Relaxed structures from a DFT study of H2 adsorbed on Ir(111) precovered with 3.1 acac per nm²

They can include metastable forms and reference structures, such as a clean host or a free molecule. Learned potentials proposed many of the starting structures, and made any amorphous part.

A slab (C25H37Ir150O10), relaxed in rev-vdW-DF2 with the first 100 atoms held:
222
Lattice="13.643 0 0 -6.8215 11.8152 0 0 0 30" pbc="T T F"
Ir 1.364 0.788 6
Ir 4.093 0.788 6
Ir 6.821 0.788 6
Ir 9.55 0.788 6
Ir 12.279 0.788 6
Ir 0 3.151 6
Ir 2.729 3.151 6
Ir 5.457 3.151 6
Ir 8.186 3.151 6
Ir 10.914 3.151 6
Ir -1.364 5.514 6
Ir 1.364 5.514 6
Ir 4.093 5.514 6
Ir 6.822 5.514 6
Ir 9.55 5.514 6
Ir -2.729 7.877 6
Ir 0 7.877 6
Ir 2.729 7.877 6
Ir 5.457 7.877 6
Ir 8.186 7.877 6
Ir -4.093 10.24 6
Ir -1.364 10.24 6
Ir 1.364 10.24 6
Ir 4.093 10.24 6
Ir 6.822 10.24 6
Ir 0 0 8.228
Ir 2.729 0 8.228
Ir 5.457 0 8.228
Ir 8.186 0 8.228
Ir 10.914 0 8.228
Ir -1.364 2.363 8.228
Ir 1.364 2.363 8.228
Ir 4.093 2.363 8.228
Ir 6.822 2.363 8.228
Ir 9.55 2.363 8.228
Ir -2.729 4.726 8.228
Ir 0 4.726 8.228
Ir 2.729 4.726 8.228
Ir 5.457 4.726 8.228
Ir 8.186 4.726 8.228
Ir -4.093 7.089 8.228
Ir -1.364 7.089 8.228
Ir 1.364 7.089 8.228
Ir 4.093 7.089 8.228
Ir 6.821 7.089 8.228
Ir -5.457 9.452 8.228
Ir -2.729 9.452 8.228
Ir 0 9.452 8.228
Ir 2.729 9.452 8.228
Ir 5.457 9.452 8.228
Ir 0 1.575 10.456
Ir 2.729 1.575 10.456
Ir 5.457 1.575 10.456
Ir 8.186 1.575 10.456
Ir 10.914 1.575 10.456
Ir -1.364 3.938 10.456
Ir 1.364 3.938 10.456
Ir 4.093 3.938 10.456
Ir 6.822 3.938 10.456
Ir 9.55 3.938 10.456
Ir -2.729 6.301 10.456
Ir 0 6.301 10.456
Ir 2.729 6.301 10.456
Ir 5.457 6.301 10.456
Ir 8.186 6.301 10.456
Ir -4.093 8.665 10.456
Ir -1.364 8.665 10.456
Ir 1.364 8.665 10.456
Ir 4.093 8.665 10.456
Ir 6.821 8.665 10.456
Ir -5.457 11.027 10.456
Ir -2.729 11.027 10.456
Ir 0 11.027 10.456
Ir 2.729 11.027 10.456
Ir 5.457 11.027 10.456
Ir 1.364 0.788 12.684
Ir 4.093 0.788 12.684
Ir 6.821 0.788 12.684
Ir 9.55 0.788 12.684
Ir 12.279 0.788 12.684
Ir 0 3.151 12.684
Ir 2.729 3.151 12.684
Ir 5.457 3.151 12.684
Ir 8.186 3.151 12.684
Ir 10.914 3.151 12.684
Ir -1.364 5.514 12.684
Ir 1.364 5.514 12.684
Ir 4.093 5.514 12.684
Ir 6.822 5.514 12.684
Ir 9.55 5.514 12.684
Ir -2.729 7.877 12.684
Ir 0 7.877 12.684
Ir 2.729 7.877 12.684
Ir 5.457 7.877 12.684
Ir 8.186 7.877 12.684
Ir -4.093 10.24 12.684
Ir -1.364 10.24 12.684
Ir 1.364 10.24 12.684
Ir 4.093 10.24 12.684
Ir 6.822 10.24 12.684
Ir 5.446 0.012 14.939
Ir 13.634 -0.001 14.892
Ir -1.356 2.387 14.88
Ir 1.364 2.379 14.895
Ir 4.083 2.356 14.897
Ir 6.809 2.356 14.884
Ir 9.56 2.384 14.902
Ir -2.727 4.736 14.929
Ir 0.003 4.736 14.897
Ir 2.722 4.722 14.946
Ir 5.434 4.716 14.888
Ir 8.191 4.737 14.909
Ir -1.374 7.088 14.902
Ir 1.37 7.105 14.935
Ir 4.071 7.082 14.949
Ir 6.812 7.088 14.913
Ir 9.545 7.085 14.908
Ir 2.73 9.446 14.936
Ir 5.446 9.447 14.903
Ir 8.159 9.448 14.924
Ir -2.73 9.482 14.913
Ir 0.009 9.464 14.906
Ir -4.121 11.8 14.933
Ir 1.364 11.807 14.905
Ir 4.078 11.811 14.9
Ir -0.015 1.573 17.027
Ir 8.215 1.606 17.041
Ir 6.827 3.933 17.038
Ir -1.383 8.658 17.043
Ir 2.711 1.557 17.086
Ir 5.535 1.593 17.091
Ir 10.94 1.592 17.056
Ir 1.375 3.877 17.083
Ir 9.579 3.912 17.14
Ir 5.449 6.24 17.062
Ir -2.716 6.311 17.107
Ir -0.014 6.325 17.096
Ir 6.836 8.589 17.093
Ir -4.077 8.685 17.05
Ir 1.391 8.672 17.131
Ir -5.5 11.002 17.137
Ir -2.742 11.012 17.146
Ir 0.003 11.023 17.13
Ir 2.748 11.04 17.099
Ir 5.444 11.059 17.099
Ir -1.316 3.947 17.212
Ir 4.124 3.872 17.228
Ir 2.74 6.285 17.161
Ir 8.183 6.277 17.162
Ir 4.153 8.681 17.217
C 3.072 1.775 19.129
O 5.439 2.075 19.083
C 4.253 2.794 19.148
O 0.879 3.688 19.058
C -0.337 4.35 19.14
C -0.036 5.876 19.135
O 6.365 8.447 19.07
C 5.414 10.637 19.143
C 5.15 9.101 19.152
O 2.567 11.253 19.241
O 9.32 3.938 19.281
C 8.316 6.132 19.3
O 2.373 6.225 19.258
O -2.964 6.621 19.267
O 1.027 8.759 19.284
C 0.174 11.014 19.298
O -5.835 11.066 19.273
O -2.901 11.314 19.265
C 9.489 7.009 19.532
H 2.191 2.215 19.622
H -0.847 6.406 19.65
H 4.579 11.144 19.644
C 1.436 11.715 19.584
C 0.177 9.602 19.696
H -0.673 11.559 19.721
C 3.471 0.528 19.823
C 8.597 4.791 19.845
C 1.258 6.137 19.822
H 7.418 6.576 19.751
C 6.675 11.011 19.815
H -3.625 9.037 20.046
H -1.415 2.764 20.127
H 5.017 4.562 20.129
H 4.168 7.497 20.199
H 7.314 1.677 20.328
C -1.178 3.827 20.291
C 4.255 3.787 20.296
C -4.341 8.26 20.344
C 4.319 8.58 20.309
H 8.274 8.631 20.252
H 3.339 9.074 20.341
H 9.121 1.698 20.357
H 3.279 4.277 20.375
H -2.116 4.389 20.37
H -1.342 8.26 20.404
C 8.224 1.084 20.502
C -0.789 9.144 20.756
H -1.5 9.932 21.024
H 7.02 4.105 21.09
H 4.478 3.266 21.249
H -0.615 3.921 21.241
C 8.057 4.465 21.209
C 3.441 0.503 21.327
H 13.006 0.599 21.326
C 1.285 6.184 21.326
H 4.851 8.765 21.265
C 6.601 11.393 21.267
H -4.152 7.996 21.405
H 8.2 0.713 21.546
H 4.405 0.906 21.688
H 2.645 1.147 21.723
H 8.646 3.671 21.683
H 1.531 5.171 21.69
H 0.309 6.463 21.741
H 2.068 6.871 21.673
H -0.212 8.85 21.65
H -3.49 11.291 21.701
H -6.05 11.387 21.733
H 8.024 5.359 21.848
H 5.912 10.732 21.811
H 10.979 2.49 23.014
H 10.96 1.988 23.573

A slab (C25H37Ir150O10), relaxed in rev-vdW-DF2 with the first 100 atoms held:
222
Lattice="13.643 0 0 -6.8215 11.8152 0 0 0 30" pbc="T T F"
Ir 1.364 0.788 6
Ir 4.093 0.788 6
Ir 6.821 0.788 6
Ir 9.55 0.788 6
Ir 12.279 0.788 6
Ir 0 3.151 6
Ir 2.729 3.151 6
Ir 5.457 3.151 6
Ir 8.186 3.151 6
Ir 10.914 3.151 6
Ir -1.364 5.514 6
Ir 1.364 5.514 6
Ir 4.093 5.514 6
Ir 6.822 5.514 6
Ir 9.55 5.514 6
Ir -2.729 7.877 6
Ir 0 7.877 6
Ir 2.729 7.877 6
Ir 5.457 7.877 6
Ir 8.186 7.877 6
Ir -4.093 10.24 6
Ir -1.364 10.24 6
Ir 1.364 10.24 6
Ir 4.093 10.24 6
Ir 6.822 10.24 6
Ir 0 0 8.228
Ir 2.729 0 8.228
Ir 5.457 0 8.228
Ir 8.186 0 8.228
Ir 10.914 0 8.228
Ir -1.364 2.363 8.228
Ir 1.364 2.363 8.228
Ir 4.093 2.363 8.228
Ir 6.822 2.363 8.228
Ir 9.55 2.363 8.228
Ir -2.729 4.726 8.228
Ir 0 4.726 8.228
Ir 2.729 4.726 8.228
Ir 5.457 4.726 8.228
Ir 8.186 4.726 8.228
Ir -4.093 7.089 8.228
Ir -1.364 7.089 8.228
Ir 1.364 7.089 8.228
Ir 4.093 7.089 8.228
Ir 6.821 7.089 8.228
Ir -5.457 9.452 8.228
Ir -2.729 9.452 8.228
Ir 0 9.452 8.228
Ir 2.729 9.452 8.228
Ir 5.457 9.452 8.228
Ir 0 1.575 10.456
Ir 2.729 1.575 10.456
Ir 5.457 1.575 10.456
Ir 8.186 1.575 10.456
Ir 10.914 1.575 10.456
Ir -1.364 3.938 10.456
Ir 1.364 3.938 10.456
Ir 4.093 3.938 10.456
Ir 6.822 3.938 10.456
Ir 9.55 3.938 10.456
Ir -2.729 6.301 10.456
Ir 0 6.301 10.456
Ir 2.729 6.301 10.456
Ir 5.457 6.301 10.456
Ir 8.186 6.301 10.456
Ir -4.093 8.665 10.456
Ir -1.364 8.665 10.456
Ir 1.364 8.665 10.456
Ir 4.093 8.665 10.456
Ir 6.821 8.665 10.456
Ir -5.457 11.027 10.456
Ir -2.729 11.027 10.456
Ir 0 11.027 10.456
Ir 2.729 11.027 10.456
Ir 5.457 11.027 10.456
Ir 1.364 0.788 12.684
Ir 4.093 0.788 12.684
Ir 6.821 0.788 12.684
Ir 9.55 0.788 12.684
Ir 12.279 0.788 12.684
Ir 0 3.151 12.684
Ir 2.729 3.151 12.684
Ir 5.457 3.151 12.684
Ir 8.186 3.151 12.684
Ir 10.914 3.151 12.684
Ir -1.364 5.514 12.684
Ir 1.364 5.514 12.684
Ir 4.093 5.514 12.684
Ir 6.822 5.514 12.684
Ir 9.55 5.514 12.684
Ir -2.729 7.877 12.684
Ir 0 7.877 12.684
Ir 2.729 7.877 12.684
Ir 5.457 7.877 12.684
Ir 8.186 7.877 12.684
Ir -4.093 10.24 12.684
Ir -1.364 10.24 12.684
Ir 1.364 10.24 12.684
Ir 4.093 10.24 12.684
Ir 6.822 10.24 12.684
Ir 5.46 0.019 14.895
Ir 8.196 0.01 14.901
Ir 10.903 0.01 14.928
Ir 1.341 2.355 14.883
Ir 4.094 2.372 14.905
Ir 6.814 2.375 14.928
Ir 9.552 2.359 14.906
Ir 12.273 2.353 14.911
Ir -2.716 4.744 14.916
Ir 0.007 4.74 14.896
Ir 2.727 4.727 14.91
Ir 5.453 4.724 14.903
Ir 8.178 4.726 14.892
Ir -4.083 7.103 14.909
Ir -1.359 7.088 14.934
Ir 1.36 7.087 14.899
Ir 4.071 7.09 14.923
Ir 6.819 7.123 14.911
Ir -2.731 9.441 14.904
Ir -0.014 9.445 14.897
Ir 5.433 9.442 14.938
Ir 2.724 9.467 14.918
Ir 8.176 9.461 14.945
Ir -4.112 11.808 14.885
Ir 6.809 11.811 14.903
Ir 2.72 1.574 17.033
Ir 9.557 3.977 17.049
Ir 5.482 6.318 17.05
Ir 8.179 6.284 17.047
Ir -0.021 11.017 17.039
Ir -2.709 11.054 17.04
Ir 5.453 1.546 17.129
Ir 8.187 1.577 17.129
Ir 10.934 1.609 17.11
Ir -1.327 3.927 17.08
Ir 1.343 3.883 17.058
Ir 4.099 3.915 17.149
Ir 6.856 3.955 17.113
Ir 2.748 6.22 17.083
Ir -2.693 6.266 17.145
Ir -4.084 8.648 17.143
Ir 4.06 8.633 17.128
Ir -1.349 8.664 17.1
Ir 1.349 8.687 17.09
Ir 6.814 8.655 17.145
Ir 2.726 11.04 17.112
Ir 5.448 11.023 17.091
Ir -5.388 11.05 17.094
Ir 0.061 6.299 17.227
Ir 0.007 1.529 17.256
O 2.299 6.074 19.058
C 1.076 6.727 19.145
C 1.358 8.253 19.125
C 5.777 11.221 19.138
O -5.5 11.522 19.084
C 0.136 0.427 19.159
O 3.762 8.613 19.244
C 8.291 1.467 19.283
O 5.201 1.59 19.289
O 10.678 1.834 19.284
C 4.216 3.784 19.294
O 6.598 4.195 19.27
O -3.006 6.318 19.298
C -3.933 8.543 19.29
O -1.55 8.909 19.272
O 6.656 8.952 19.259
O 2.433 11.082 19.287
C 5.418 4.621 19.519
C 9.514 2.225 19.605
H 0.54 8.769 19.642
C -2.713 9.325 19.576
H 4.897 11.652 19.639
C 8.378 0.071 19.718
H 7.413 1.963 19.702
H 3.328 4.261 19.728
H -4.803 9.034 19.737
C 4.44 2.434 19.827
C -3.786 7.167 19.796
C 2.647 8.523 19.811
C 6.188 9.971 19.823
H 6.023 6.628 20.04
H 0.872 2.201 20.158
H 10.044 4.209 20.209
H 4.262 6.299 20.197
H -2.058 11.27 20.176
C 0.14 1.398 20.325
H -1.515 3.894 20.288
H 0.224 5.116 20.251
C 5.267 5.883 20.324
C 0.277 6.207 20.318
H -0.74 6.618 20.327
H -3.829 10.998 20.332
H -0.851 1.847 20.444
C -2.835 10.543 20.441
C 9.372 3.403 20.524
H 8.337 3.758 20.546
H 0.188 10.493 20.621
H 8.133 6.345 20.711
H 2.853 1.546 20.92
C 0.694 11.438 20.867
H -1.461 3.987 21.032
C 9.093 6.785 21.033
H 6.767 0.38 21.122
C 3.801 2.069 21.136
H 0.406 0.862 21.258
H 0.782 6.471 21.268
C 2.67 8.563 21.316
C 6.159 9.928 21.327
H 5.411 5.616 21.391
H 9.683 3.091 21.539
H -2.685 10.238 21.496
H 9.639 6.023 21.603
H 4.441 1.377 21.701
H 3.568 2.958 21.737
H 2.979 7.567 21.677
H 8.873 7.659 21.661
H 1.681 8.783 21.733
H 6.057 8.895 21.686
H 3.407 9.295 21.67
H 7.123 10.33 21.689
H 5.364 10.566 21.734
H 1.339 11.258 21.744

A slab (C25H35Ir150O10), relaxed in rev-vdW-DF2 with the first 100 atoms held:
220
Lattice="13.643 0 0 -6.8215 11.8152 0 0 0 30" pbc="T T F"
Ir 1.364 0.788 6
Ir 4.093 0.788 6
Ir 6.821 0.788 6
Ir 9.55 0.788 6
Ir 12.279 0.788 6
Ir 0 3.151 6
Ir 2.729 3.151 6
Ir 5.457 3.151 6
Ir 8.186 3.151 6
Ir 10.914 3.151 6
Ir -1.364 5.514 6
Ir 1.364 5.514 6
Ir 4.093 5.514 6
Ir 6.822 5.514 6
Ir 9.55 5.514 6
Ir -2.729 7.877 6
Ir 0 7.877 6
Ir 2.729 7.877 6
Ir 5.457 7.877 6
Ir 8.186 7.877 6
Ir -4.093 10.24 6
Ir -1.364 10.24 6
Ir 1.364 10.24 6
Ir 4.093 10.24 6
Ir 6.822 10.24 6
Ir 0 0 8.228
Ir 2.729 0 8.228
Ir 5.457 0 8.228
Ir 8.186 0 8.228
Ir 10.914 0 8.228
Ir -1.364 2.363 8.228
Ir 1.364 2.363 8.228
Ir 4.093 2.363 8.228
Ir 6.822 2.363 8.228
Ir 9.55 2.363 8.228
Ir -2.729 4.726 8.228
Ir 0 4.726 8.228
Ir 2.729 4.726 8.228
Ir 5.457 4.726 8.228
Ir 8.186 4.726 8.228
Ir -4.093 7.089 8.228
Ir -1.364 7.089 8.228
Ir 1.364 7.089 8.228
Ir 4.093 7.089 8.228
Ir 6.821 7.089 8.228
Ir -5.457 9.452 8.228
Ir -2.729 9.452 8.228
Ir 0 9.452 8.228
Ir 2.729 9.452 8.228
Ir 5.457 9.452 8.228
Ir 0 1.575 10.456
Ir 2.729 1.575 10.456
Ir 5.457 1.575 10.456
Ir 8.186 1.575 10.456
Ir 10.914 1.575 10.456
Ir -1.364 3.938 10.456
Ir 1.364 3.938 10.456
Ir 4.093 3.938 10.456
Ir 6.822 3.938 10.456
Ir 9.55 3.938 10.456
Ir -2.729 6.301 10.456
Ir 0 6.301 10.456
Ir 2.729 6.301 10.456
Ir 5.457 6.301 10.456
Ir 8.186 6.301 10.456
Ir -4.093 8.665 10.456
Ir -1.364 8.665 10.456
Ir 1.364 8.665 10.456
Ir 4.093 8.665 10.456
Ir 6.821 8.665 10.456
Ir -5.457 11.027 10.456
Ir -2.729 11.027 10.456
Ir 0 11.027 10.456
Ir 2.729 11.027 10.456
Ir 5.457 11.027 10.456
Ir 1.364 0.788 12.684
Ir 4.093 0.788 12.684
Ir 6.821 0.788 12.684
Ir 9.55 0.788 12.684
Ir 12.279 0.788 12.684
Ir 0 3.151 12.684
Ir 2.729 3.151 12.684
Ir 5.457 3.151 12.684
Ir 8.186 3.151 12.684
Ir 10.914 3.151 12.684
Ir -1.364 5.514 12.684
Ir 1.364 5.514 12.684
Ir 4.093 5.514 12.684
Ir 6.822 5.514 12.684
Ir 9.55 5.514 12.684
Ir -2.729 7.877 12.684
Ir 0 7.877 12.684
Ir 2.729 7.877 12.684
Ir 5.457 7.877 12.684
Ir 8.186 7.877 12.684
Ir -4.093 10.24 12.684
Ir -1.364 10.24 12.684
Ir 1.364 10.24 12.684
Ir 4.093 10.24 12.684
Ir 6.822 10.24 12.684
Ir 5.461 0.019 14.896
Ir 8.195 0.01 14.903
Ir 10.903 0.007 14.924
Ir 1.344 2.354 14.882
Ir 4.097 2.372 14.906
Ir 6.817 2.374 14.929
Ir 9.551 2.357 14.907
Ir 12.274 2.355 14.905
Ir -2.72 4.743 14.912
Ir 0.008 4.738 14.893
Ir 2.73 4.726 14.909
Ir 5.454 4.724 14.906
Ir 8.178 4.726 14.893
Ir -4.083 7.103 14.909
Ir -1.361 7.088 14.929
Ir 1.361 7.088 14.896
Ir 4.068 7.088 14.926
Ir 6.818 7.125 14.914
Ir -2.732 9.442 14.906
Ir -0.015 9.444 14.9
Ir 5.43 9.441 14.94
Ir 2.721 9.466 14.921
Ir 8.174 9.464 14.947
Ir -4.113 11.807 14.886
Ir 6.809 11.81 14.9
Ir 2.726 1.574 17.033
Ir 8.175 6.283 17.049
Ir -0.02 11.015 17.041
Ir -2.708 11.056 17.04
Ir 5.462 1.545 17.13
Ir 8.194 1.58 17.138
Ir 10.939 1.605 17.098
Ir -1.328 3.927 17.071
Ir 1.346 3.883 17.054
Ir 6.86 3.955 17.116
Ir 9.559 3.974 17.054
Ir 2.746 6.216 17.09
Ir -2.692 6.265 17.138
Ir 5.48 6.319 17.052
Ir 4.054 8.63 17.135
Ir -4.088 8.65 17.139
Ir -1.353 8.662 17.103
Ir 1.344 8.679 17.099
Ir 6.809 8.659 17.149
Ir 2.726 11.038 17.113
Ir 5.45 11.025 17.089
Ir -5.388 11.054 17.1
Ir 0.011 1.533 17.232
Ir 4.103 3.913 17.153
Ir 0.053 6.295 17.206
C 0.132 0.469 19.15
O 2.245 6.017 19.06
C 1.027 6.68 19.136
C 1.329 8.208 19.131
C 5.782 11.253 19.135
O -5.501 11.566 19.089
O 10.779 1.819 19.231
O 5.223 1.583 19.29
C 8.385 1.554 19.297
C 4.234 3.775 19.302
O 6.617 4.199 19.297
O -3.018 6.313 19.291
C -3.943 8.539 19.305
O 3.734 8.598 19.255
O -1.556 8.875 19.262
O 6.645 8.978 19.267
O 2.442 11.121 19.282
C 5.433 4.617 19.534
C 9.65 2.235 19.632
H 0.516 8.733 19.648
C -2.714 9.296 19.577
H 4.897 11.677 19.633
C 8.411 0.141 19.704
H 7.533 2.082 19.733
H 3.344 4.248 19.735
C -3.88 7.132 19.717
H -4.81 9.047 19.735
C 4.453 2.422 19.824
C 2.62 8.477 19.819
C 6.19 10.004 19.826
H 5.985 6.649 20.027
H 0.929 2.222 20.124
H 0 5.071 20.133
H 4.235 6.267 20.206
H -2.037 11.236 20.175
C 0.133 1.481 20.284
H -0.829 2.007 20.329
C 5.255 5.884 20.324
H 8.168 5.871 20.347
C 0.177 6.148 20.276
H -0.791 6.664 20.314
H -3.809 10.979 20.343
H 10.379 4.096 20.402
C -2.818 10.515 20.441
H 0.245 10.532 20.599
C 9.649 3.318 20.669
H 8.65 3.752 20.785
C 8.818 6.648 20.782
C 0.678 11.518 20.818
H 2.874 1.479 20.88
H 6.698 0.43 20.982
C 3.795 2.038 21.119
H 0.703 6.29 21.24
H 8.198 7.459 21.181
H 0.311 0.97 21.252
C 2.632 8.497 21.324
C 6.153 9.973 21.329
H 5.419 5.634 21.392
H -2.672 10.201 21.494
H 9.957 2.87 21.633
H 9.397 6.18 21.593
H 4.446 1.371 21.701
H 3.516 2.919 21.712
H 2.767 7.458 21.672
H 1.68 8.86 21.729
H 6.082 8.941 21.699
H 3.468 9.098 21.702
H 7.096 10.415 21.697
H 5.33 10.585 21.721
H 1.277 11.434 21.742
